Relaxed structures from a DFT study of Au on Mo's site at the 1/2⟨111⟩ edge dislocation in Mo (Im-3m)

They can include metastable forms and reference structures, such as a clean host or a free molecule. Learned potentials proposed many of the starting structures, and made any amorphous part.

The defect in the dipole's cell (AuMo608), relaxed in PBEsol with the first 429 atoms held:
609
Lattice="39.4671 0 0 0.48 30.9928 -2.5555 0 0 7.6665" pbc="T T T"
Mo 0.737 15.525 -1.279
Mo 19.166 15.548 -1.276
Mo 3.352 15.666 -1.283
Mo 16.553 15.688 -1.271
Mo 5.978 15.79 -1.285
Mo 13.926 15.808 -1.269
Mo 8.623 15.868 -1.281
Mo 11.278 15.875 -1.274
Mo 19.305 20.083 -1.265
Mo 3.249 20.169 -1.292
Mo 16.651 20.191 -1.264
Mo 5.921 20.255 -1.288
Mo 8.605 20.305 -1.281
Mo 11.294 20.31 -1.274
Mo 13.979 20.27 -1.267
Mo 19.516 24.539 -1.283
Mo 3.116 24.606 -1.279
Mo 16.776 24.633 -1.279
Mo 5.853 24.684 -1.278
Mo 8.585 24.732 -1.278
Mo 11.314 24.739 -1.277
Mo 14.043 24.704 -1.277
Mo 19.711 28.874 -1.284
Mo 2.982 28.958 -1.275
Mo 16.897 29.002 -1.282
Mo 5.782 29.067 -1.276
Mo 8.563 29.141 -1.276
Mo 14.105 29.103 -1.283
Mo 11.332 29.156 -1.281
Mo 7.921 9.15 -0.061
Mo 0.536 0.027 -0.001
Mo 17.433 0.123 -0.001
Mo 3.369 0.162 -0.002
Mo 6.193 0.287 -0.003
Mo 14.602 0.259 -0.001
Mo 8.998 0.365 -0.001
Mo 11.792 0.355 -0.001
Mo 26 4.092 0.002
Mo 28.751 4.053 -0.001
Mo 31.499 4.063 -0.003
Mo 34.255 4.121 -0.004
Mo 23.237 4.174 0.003
Mo 37.024 4.211 -0.005
Mo 0.342 4.321 -0.009
Mo 20.457 4.281 0.006
Mo 3.151 4.448 -0.015
Mo 17.654 4.41 0.012
Mo 6.005 4.602 -0.018
Mo 14.806 4.567 0.015
Mo 11.882 4.737 0
Mo 8.942 4.756 -0.001
Mo 26.061 8.509 -0.007
Mo 28.769 8.474 -0.003
Mo 31.477 8.481 0.001
Mo 34.185 8.527 0.005
Mo 23.36 8.578 -0.009
Mo 36.887 8.604 0.007
Mo 20.668 8.673 -0.008
Mo 39.581 8.703 0.005
Mo 2.783 8.817 0
Mo 17.996 8.785 -0.003
Mo 15.368 8.926 0.015
Mo 5.402 8.957 -0.021
Mo 10.372 9.237 0.008
Mo 28.786 12.909 -0.006
Mo 31.459 12.915 0.003
Mo 26.12 12.958 -0.013
Mo 34.122 12.977 0.009
Mo 23.472 13.054 -0.015
Mo 36.768 13.08 0.011
Mo 20.845 13.179 -0.012
Mo 39.395 13.207 0.009
Mo 2.541 13.349 0.006
Mo 18.233 13.32 -0.008
Mo 5.145 13.5 0.004
Mo 15.631 13.474 -0.004
Mo 7.76 13.626 0.002
Mo 13.021 13.609 -0.001
Mo 10.391 13.67 0
Mo 20.969 17.727 0.007
Mo 39.271 17.75 -0.011
Mo 2.426 17.883 -0.013
Mo 18.353 17.864 0.012
Mo 5.066 17.995 -0.012
Mo 15.719 17.981 0.014
Mo 7.724 18.072 -0.007
Mo 10.396 18.096 0.002
Mo 13.065 18.064 0.01
Mo 2.286 22.367 -0.008
Mo 15.813 22.448 0.007
Mo 18.508 22.36 0.006
Mo 4.986 22.452 -0.007
Mo 7.693 22.509 -0.004
Mo 10.401 22.529 0.001
Mo 13.109 22.507 0.004
Mo 2.124 26.756 0.004
Mo 18.688 26.756 -0.007
Mo 4.898 26.854 0.002
Mo 7.657 26.924 0.001
Mo 10.407 26.95 0
Mo 13.156 26.926 -0.003
Mo 15.914 26.857 -0.004
Mo 21.696 30.924 -0.001
Mo 12.836 9.119 0.058
Mo 4.847 6.682 1.25
Mo 7.726 6.818 1.226
Mo 22.242 2.038 1.281
Mo 38.969 2.127 1.272
Mo 19.421 2.17 1.283
Mo 2.33 2.26 1.269
Mo 16.58 2.319 1.285
Mo 5.179 2.408 1.269
Mo 8.033 2.543 1.271
Mo 13.721 2.477 1.281
Mo 10.875 2.571 1.279
Mo 25.12 6.316 1.276
Mo 27.85 6.268 1.276
Mo 30.578 6.262 1.276
Mo 33.309 6.298 1.277
Mo 22.385 6.396 1.278
Mo 36.044 6.367 1.277
Mo 19.643 6.496 1.283
Mo 38.785 6.46 1.275
Mo 2.066 6.567 1.267
Mo 16.886 6.612 1.296
Mo 14.068 6.742 1.31
Mo 11.056 6.852 1.3
Mo 27.882 10.699 1.27
Mo 30.571 10.69 1.277
Mo 33.258 10.725 1.284
Mo 22.534 10.842 1.262
Mo 25.2 10.752 1.264
Mo 35.934 10.801 1.29
Mo 38.594 10.906 1.29
Mo 1.764 11.03 1.288
Mo 19.887 10.957 1.265
Mo 17.268 11.093 1.27
Mo 4.369 11.178 1.281
Mo 14.681 11.264 1.281
Mo 6.945 11.353 1.271
Mo 12.107 11.42 1.286
Mo 9.524 11.462 1.274
Mo 22.646 15.356 1.27
Mo 38.463 15.43 1.279
Mo 20.036 15.499 1.276
Mo 1.608 15.573 1.275
Mo 17.425 15.642 1.284
Mo 4.225 15.71 1.271
Mo 6.857 15.822 1.271
Mo 14.804 15.772 1.287
Mo 9.509 15.879 1.276
Mo 12.163 15.86 1.284
Mo 20.184 20.042 1.288
Mo 1.477 20.097 1.264
Mo 4.138 20.201 1.263
Mo 14.872 20.248 1.29
Mo 17.538 20.157 1.291
Mo 6.814 20.276 1.27
Mo 9.502 20.311 1.276
Mo 12.19 20.302 1.284
Mo 4.029 24.635 1.277
Mo 17.689 24.604 1.276
Mo 6.765 24.704 1.276
Mo 9.495 24.739 1.278
Mo 12.223 24.732 1.278
Mo 14.953 24.684 1.278
Mo 1.106 28.876 1.282
Mo 3.917 28.997 1.28
Mo 17.833 28.961 1.272
Mo 6.712 29.097 1.28
Mo 12.255 29.145 1.275
Mo 15.033 29.074 1.272
Mo 9.486 29.154 1.278
Mo 37.95 4.246 2.55
Mo 1.275 4.361 2.545
Mo 4.096 4.495 2.539
Mo 6.971 4.659 2.537
Mo 26.964 8.493 2.55
Mo 21.564 8.639 2.547
Mo 24.26 8.552 2.547
Mo 6.254 9.014 2.521
Mo 8.748 9.203 2.507
Mo 27.007 12.936 2.544
Mo 24.353 13.019 2.54
Mo 21.718 13.135 2.542
Mo 19.102 13.271 2.546
Mo 0.676 17.796 2.544
Mo 3.303 17.923 2.542
Mo 5.95 18.025 2.544
Mo 3.185 22.398 2.547
Mo 5.887 22.475 2.549
Mo 19.617 26.718 2.547
Mo 1.48 0.072 2.554
Mo 18.378 0.075 2.554
Mo 4.312 0.206 2.554
Mo 15.544 0.216 2.554
Mo 7.13 0.321 2.553
Mo 12.727 0.331 2.556
Mo 9.93 0.373 2.554
Mo 24.16 4.143 2.558
Mo 26.917 4.074 2.557
Mo 29.666 4.051 2.554
Mo 32.417 4.078 2.552
Mo 35.176 4.148 2.552
Mo 21.386 4.243 2.561
Mo 18.592 4.365 2.566
Mo 15.761 4.51 2.57
Mo 12.871 4.684 2.567
Mo 9.923 4.78 2.555
Mo 29.671 8.472 2.554
Mo 32.38 8.492 2.558
Mo 35.087 8.55 2.561
Mo 37.787 8.635 2.562
Mo 1.008 8.739 2.56
Mo 18.882 8.746 2.551
Mo 3.665 8.86 2.552
Mo 16.235 8.876 2.562
Mo 13.665 9.045 2.599
Mo 11.18 9.222 2.593
Mo 29.677 12.905 2.552
Mo 32.348 12.93 2.561
Mo 35.006 13.008 2.566
Mo 37.646 13.12 2.566
Mo 0.801 13.253 2.564
Mo 3.409 13.399 2.561
Mo 16.498 13.422 2.551
Mo 6.015 13.547 2.559
Mo 13.892 13.569 2.553
Mo 8.635 13.652 2.557
Mo 11.269 13.661 2.556
Mo 19.227 17.82 2.566
Mo 16.6 17.945 2.569
Mo 13.952 18.041 2.567
Mo 8.614 18.086 2.55
Mo 11.287 18.092 2.56
Mo 19.405 22.326 2.561
Mo 16.712 22.421 2.562
Mo 8.596 22.52 2.553
Mo 11.304 22.526 2.557
Mo 14.012 22.491 2.56
Mo 3.05 26.791 2.558
Mo 16.837 26.826 2.55
Mo 5.819 26.882 2.557
Mo 8.574 26.938 2.556
Mo 11.323 26.948 2.554
Mo 14.074 26.907 2.552
Mo 39.539 30.976 2.555
Mo 23.177 1.997 3.836
Mo 37.092 2.045 3.829
Mo 20.364 2.124 3.837
Mo 0.443 2.17 3.827
Mo 3.277 2.308 3.824
Mo 17.53 2.267 3.84
Mo 14.674 2.425 3.839
Mo 6.132 2.458 3.825
Mo 8.98 2.568 3.826
Mo 11.822 2.555 3.837
Mo 26.031 6.296 3.831
Mo 28.759 6.262 3.831
Mo 31.488 6.269 3.831
Mo 34.22 6.318 3.832
Mo 23.297 6.366 3.832
Mo 36.957 6.397 3.832
Mo 0.233 6.494 3.828
Mo 20.558 6.461 3.835
Mo 2.987 6.605 3.816
Mo 17.809 6.572 3.845
Mo 5.788 6.724 3.801
Mo 8.73 6.847 3.791
Mo 26.093 10.73 3.821
Mo 28.778 10.691 3.827
Mo 31.467 10.697 3.834
Mo 34.152 10.747 3.842
Mo 23.421 10.809 3.817
Mo 36.823 10.834 3.845
Mo 20.767 10.916 3.819
Mo 39.476 10.945 3.845
Mo 18.138 11.045 3.824
Mo 2.636 11.076 3.842
Mo 5.231 11.236 3.833
Mo 15.54 11.203 3.832
Mo 7.805 11.399 3.826
Mo 12.967 11.376 3.841
Mo 10.387 11.468 3.835
Mo 23.518 15.311 3.824
Mo 20.905 15.451 3.829
Mo 39.334 15.478 3.833
Mo 2.48 15.62 3.828
Mo 18.296 15.595 3.837
Mo 15.679 15.732 3.841
Mo 5.101 15.752 3.825
Mo 7.739 15.848 3.828
Mo 13.045 15.837 3.841
Mo 10.394 15.881 3.835
Mo 2.362 20.134 3.819
Mo 18.423 20.121 3.846
Mo 5.028 20.23 3.821
Mo 15.762 20.221 3.846
Mo 7.709 20.293 3.827
Mo 10.398 20.313 3.834
Mo 13.085 20.288 3.841
Mo 2.202 24.575 3.833
Mo 18.602 24.572 3.83
Mo 4.942 24.661 3.832
Mo 7.675 24.72 3.832
Mo 10.405 24.741 3.833
Mo 13.133 24.72 3.833
Mo 15.864 24.66 3.832
Mo 2.045 28.918 3.836
Mo 18.771 28.919 3.827
Mo 4.851 29.034 3.835
Mo 15.964 29.04 3.828
Mo 7.638 29.122 3.835
Mo 13.179 29.128 3.829
Mo 10.409 29.159 3.832
Mo 15.018 6.695 3.86
Mo 12.106 6.833 3.881
Mo 19.324 0.027 5.11
Mo 2.425 0.117 5.11
Mo 5.254 0.248 5.109
Mo 16.488 0.17 5.109
Mo 8.065 0.348 5.109
Mo 13.663 0.298 5.111
Mo 10.86 0.369 5.109
Mo 25.081 4.116 5.113
Mo 27.834 4.061 5.111
Mo 30.582 4.054 5.108
Mo 33.335 4.097 5.107
Mo 22.313 4.207 5.115
Mo 36.099 4.179 5.106
Mo 19.526 4.322 5.119
Mo 38.878 4.283 5.103
Mo 2.211 4.403 5.099
Mo 5.047 4.546 5.093
Mo 16.71 4.458 5.126
Mo 13.843 4.626 5.127
Mo 7.948 4.712 5.099
Mo 10.895 4.772 5.108
Mo 25.16 8.528 5.103
Mo 27.866 8.482 5.106
Mo 30.574 8.474 5.11
Mo 33.283 8.508 5.114
Mo 22.462 8.607 5.102
Mo 35.988 8.576 5.117
Mo 19.774 8.708 5.104
Mo 38.685 8.668 5.117
Mo 1.898 8.776 5.114
Mo 17.114 8.829 5.112
Mo 4.54 8.907 5.101
Mo 14.512 8.981 5.139
Mo 7.095 9.082 5.061
Mo 9.574 9.234 5.087
Mo 27.895 12.919 5.101
Mo 30.568 12.907 5.111
Mo 25.235 12.986 5.096
Mo 33.236 12.951 5.118
Mo 35.888 13.042 5.121
Mo 22.594 13.093 5.096
Mo 19.972 13.224 5.099
Mo 38.521 13.163 5.121
Mo 1.672 13.3 5.119
Mo 4.277 13.45 5.115
Mo 17.365 13.37 5.104
Mo 14.762 13.523 5.107
Mo 6.886 13.59 5.114
Mo 12.146 13.64 5.111
Mo 9.513 13.667 5.112
Mo 1.55 17.84 5.099
Mo 20.099 17.774 5.12
Mo 17.478 17.906 5.124
Mo 4.184 17.96 5.098
Mo 14.837 18.013 5.123
Mo 6.836 18.051 5.101
Mo 9.504 18.094 5.109
Mo 12.177 18.081 5.118
Mo 4.085 22.426 5.103
Mo 17.611 22.392 5.118
Mo 6.79 22.494 5.105
Mo 9.499 22.527 5.11
Mo 12.207 22.519 5.113
Mo 14.913 22.471 5.117
Mo 3.974 26.824 5.113
Mo 17.761 26.792 5.105
Mo 6.739 26.905 5.112
Mo 9.491 26.947 5.111
Mo 12.239 26.94 5.108
Mo 14.993 26.884 5.107
Mo 20.75 30.972 5.11
Mo 12.011 9.179 5.168
Mo 6.746 6.771 6.35
Mo 21.304 2.08 6.392
Mo 38.03 2.085 6.383
Mo 1.385 2.214 6.382
Mo 18.477 2.218 6.394
Mo 4.227 2.357 6.38
Mo 15.628 2.372 6.396
Mo 7.084 2.505 6.384
Mo 12.77 2.521 6.391
Mo 9.927 2.575 6.386
Mo 24.209 6.34 6.387
Mo 26.94 6.28 6.386
Mo 29.668 6.26 6.387
Mo 32.398 6.281 6.387
Mo 35.132 6.341 6.387
Mo 21.472 6.427 6.389
Mo 37.871 6.428 6.387
Mo 1.149 6.53 6.381
Mo 18.727 6.533 6.397
Mo 3.913 6.644 6.367
Mo 15.956 6.653 6.412
Mo 13.098 6.794 6.433
Mo 9.837 6.851 6.375
Mo 26.987 10.712 6.378
Mo 29.674 10.688 6.385
Mo 32.363 10.709 6.392
Mo 24.31 10.779 6.374
Mo 35.044 10.772 6.399
Mo 21.649 10.878 6.373
Mo 37.71 10.868 6.401
Mo 0.888 10.987 6.401
Mo 19.011 11 6.377
Mo 3.505 11.125 6.396
Mo 16.403 11.146 6.383
Mo 6.089 11.297 6.385
Mo 13.826 11.325 6.396
Mo 8.665 11.438 6.381
Mo 11.248 11.452 6.396
Mo 21.775 15.403 6.383
Mo 37.592 15.383 6.391
Mo 29.691 19.531 -1.284
Mo 27.108 19.627 -1.292
Mo 32.267 19.597 -1.268
Mo 24.533 19.799 -1.278
Mo 34.849 19.757 -1.273
Mo 37.441 19.924 -1.287
Mo 21.934 19.952 -1.27
Mo 0.598 20.057 -1.292
Mo 27.93 24.176 -1.346
Mo 25.048 24.306 -1.306
Mo 22.262 24.427 -1.295
Mo 37.088 24.396 -1.262
Mo 39.84 24.509 -1.274
Mo 31.097 28.43 -1.273
Mo 28.239 28.457 -1.278
Mo 33.933 28.533 -1.281
Mo 25.392 28.582 -1.287
Mo 22.542 28.735 -1.287
Mo 36.796 28.694 -1.272
Mo 39.631 28.832 -1.274
Mo 31.407 24.097 -1.191
Mo 34.29 24.27 -1.241
Mo 28.897 21.764 -0.054
Mo 28.803 17.341 -0.003
Mo 31.438 17.347 0.001
Mo 26.18 17.432 0.001
Mo 34.059 17.451 -0.004
Mo 23.574 17.577 0.002
Mo 36.665 17.6 -0.005
Mo 26.412 21.96 -0.039
Mo 33.828 21.98 0.036
Mo 23.836 22.123 -0.009
Mo 36.414 22.139 0.005
Mo 21.19 22.252 0.002
Mo 39.067 22.263 -0.005
Mo 30.142 26.199 -0.004
Mo 27.179 26.322 -0.011
Mo 33.105 26.334 0.005
Mo 24.303 26.496 -0.018
Mo 35.977 26.507 0.012
Mo 21.48 26.636 -0.013
Mo 38.799 26.642 0.009
Mo 30.144 30.623 -0.003
Mo 27.343 30.676 -0.002
Mo 32.945 30.682 -0.002
Mo 24.528 30.786 0.001
Mo 35.762 30.795 -0.003
Mo 38.595 30.93 -0.001
Mo 31.339 21.779 0.06
Mo 28.877 24.091 1.186
Mo 25.985 24.258 1.235
Mo 30.586 1.847 1.275
Mo 25.039 1.929 1.279
Mo 27.819 1.858 1.279
Mo 33.361 1.903 1.274
Mo 36.156 2.005 1.274
Mo 27.91 15.141 1.271
Mo 30.564 15.123 1.277
Mo 25.269 15.228 1.266
Mo 33.214 15.18 1.285
Mo 35.847 15.291 1.284
Mo 30.55 19.536 1.285
Mo 27.972 19.582 1.266
Mo 33.131 19.645 1.29
Mo 25.392 19.736 1.269
Mo 35.708 19.82 1.275
Mo 22.803 19.904 1.283
Mo 38.312 19.971 1.267
Mo 32.355 24.187 1.338
Mo 35.225 24.318 1.301
Mo 23.182 24.386 1.257
Mo 38.008 24.436 1.29
Mo 1.289 24.542 1.278
Mo 20.43 24.503 1.27
Mo 29.188 28.428 1.267
Mo 26.354 28.522 1.276
Mo 32.048 28.466 1.272
Mo 34.894 28.592 1.283
Mo 23.49 28.684 1.268
Mo 37.743 28.742 1.283
Mo 20.652 28.829 1.27
Mo 37.533 17.651 2.548
Mo 29.683 21.792 2.549
Mo 27.232 21.877 2.495
Mo 24.7 22.069 2.539
Mo 0.493 22.3 2.548
Mo 31.171 26.316 2.495
Mo 25.259 26.439 2.537
Mo 22.417 26.589 2.542
Mo 29.682 17.335 2.556
Mo 27.053 17.394 2.555
Mo 32.313 17.373 2.554
Mo 24.441 17.524 2.557
Mo 34.929 17.499 2.551
Mo 21.839 17.679 2.561
Mo 32.162 21.839 2.613
Mo 34.678 22.034 2.577
Mo 22.075 22.214 2.556
Mo 37.293 22.185 2.554
Mo 28.198 26.258 2.554
Mo 34.072 26.402 2.574
Mo 36.921 26.553 2.568
Mo 39.732 26.682 2.562
Mo 28.28 30.649 2.554
Mo 31.074 30.633 2.555
Mo 25.468 30.744 2.554
Mo 33.881 30.713 2.554
Mo 36.706 30.84 2.553
Mo 22.639 30.878 2.555
Mo 28.744 1.845 3.833
Mo 25.97 1.897 3.835
Mo 31.511 1.861 3.829
Mo 34.293 1.935 3.83
Mo 28.794 15.126 3.827
Mo 31.448 15.134 3.836
Mo 26.146 15.192 3.823
Mo 34.095 15.211 3.84
Mo 36.72 15.336 3.838
Mo 28.831 19.565 3.82
Mo 31.409 19.575 3.846
Mo 26.248 19.671 3.824
Mo 33.991 19.692 3.839
Mo 23.67 19.852 3.835
Mo 36.573 19.872 3.827
Mo 21.061 19.998 3.843
Mo 39.187 20.016 3.82
Mo 26.934 24.199 3.78
Au 30.16 24.178 3.817
Mo 24.118 24.348 3.807
Mo 21.343 24.464 3.824
Mo 38.927 24.472 3.839
Mo 30.143 28.428 3.831
Mo 27.296 28.487 3.818
Mo 32.991 28.498 3.844
Mo 24.44 28.634 3.823
Mo 35.846 28.644 3.839
Mo 21.595 28.782 3.825
Mo 38.689 28.787 3.838
Mo 33.347 24.211 3.88
Mo 36.153 24.358 3.854
Mo 30.559 17.337 5.108
Mo 27.927 17.361 5.111
Mo 33.187 17.41 5.109
Mo 25.311 17.477 5.112
Mo 35.798 17.547 5.106
Mo 22.707 17.627 5.115
Mo 38.402 17.701 5.102
Mo 28.072 21.815 5.059
Mo 30.546 21.8 5.127
Mo 25.566 22.016 5.084
Mo 35.548 22.085 5.123
Mo 22.96 22.171 5.108
Mo 38.18 22.227 5.106
Mo 1.39 22.334 5.104
Mo 20.299 22.29 5.116
Mo 32.09 26.266 5.107
Mo 26.212 26.39 5.087
Mo 23.359 26.544 5.094
Mo 35.024 26.452 5.125
Mo 37.861 26.597 5.12
Mo 1.196 26.72 5.116
Mo 20.546 26.678 5.101
Mo 29.214 30.63 5.107
Mo 26.408 30.705 5.109
Mo 32.008 30.654 5.109
Mo 23.584 30.832 5.11
Mo 34.822 30.753 5.11
Mo 37.649 30.885 5.11
Mo 33.007 21.896 5.17
Mo 29.119 26.302 5.162
Mo 29.665 1.843 6.387
Mo 26.895 1.874 6.39
Mo 32.435 1.879 6.384
Mo 24.11 1.962 6.39
Mo 35.222 1.968 6.386
Mo 29.678 15.12 6.386
Mo 27.027 15.165 6.378
Mo 32.332 15.153 6.393
Mo 34.971 15.249 6.396
Mo 24.393 15.267 6.379
